Relaxed crystal structures

Cu2ZnAl2Se5 (C222), relaxed in r2SCAN:
{"group": "C222", "cell": {"a": 5.571, "b": 27.788, "c": 5.634}, "sites": [["Zn", "2a", 0, 0, 0], ["Zn", "2c", 0.5, 0, 0.5], ["Cu", "4g", 0, 0.3986, 0], ["Cu", "4g", 0, 0.1998, 0], ["Al", "4h", 0, 0.1012, 0.5], ["Al", "4h", 0, 0.2992, 0.5], ["Se", "8l", 0.2495, 0.052, 0.2481], ["Se", "8l", 0.7483, 0.1508, 0.2507], ["Se", "4k", 0.25, 0.25, 0.247]]}

CuZn2AlSe4 (I-4), relaxed in r2SCAN:
{"group": "I-4", "cell": {"a": 5.615, "c": 11.248}, "sites": [["Zn", "2a", 0, 0, 0], ["Cu", "2c", 0, 0.5, 0.25], ["Zn", "2d", 0, 0.5, 0.75], ["Al", "2b", 0, 0, 0.5], ["Se", "8g", 0.2516, 0.2574, 0.1254]]}

Cu2ZnGeSe4 (Pc), relaxed in r2SCAN:
{"group": "Pn", "cell": {"a": 7.876, "b": 6.805, "c": 6.501, "beta": 90}, "sites": [["Cu", "2a", 0.25, 0.3317, 0], ["Zn", "2a", 0.7472, 0.3265, -0.0043], ["Cu", "2a", 0.0002, 0.8413, -0.0045], ["Ge", "2a", 0.4997, 0.8292, -0.0062], ["Se", "2a", 0.2512, 0.3319, 0.3685], ["Se", "2a", 0.7482, 0.3354, 0.3753], ["Se", "2a", -0.0062, 0.8404, 0.3658], ["Se", "2a", 0.5043, 0.8287, 0.364]]}

Cu2ZnTiS4 (I-4), relaxed in HSE06:
{"group": "I-4", "cell": {"a": 5.368, "c": 10.687}, "sites": [["Cu", "2a", 0, 0, 0], ["Cu", "2c", 0, 0.5, 0.25], ["Zn", "2d", 0, 0.5, 0.75], ["Ti", "2b", 0, 0, 0.5], ["S", "8g", 0.2531, 0.2562, 0.1229]]}

Cu2ZnGeSe4 (I-4), relaxed in HSE06:
{"group": "I-4", "cell": {"a": 5.64, "c": 11.136}, "sites": [["Cu", "2a", 0, 0, 0], ["Cu", "2c", 0, 0.5, 0.25], ["Zn", "2d", 0, 0.5, 0.75], ["Ge", "2b", 0, 0, 0.5], ["Se", "8g", 0.2516, 0.2579, 0.1234]]}
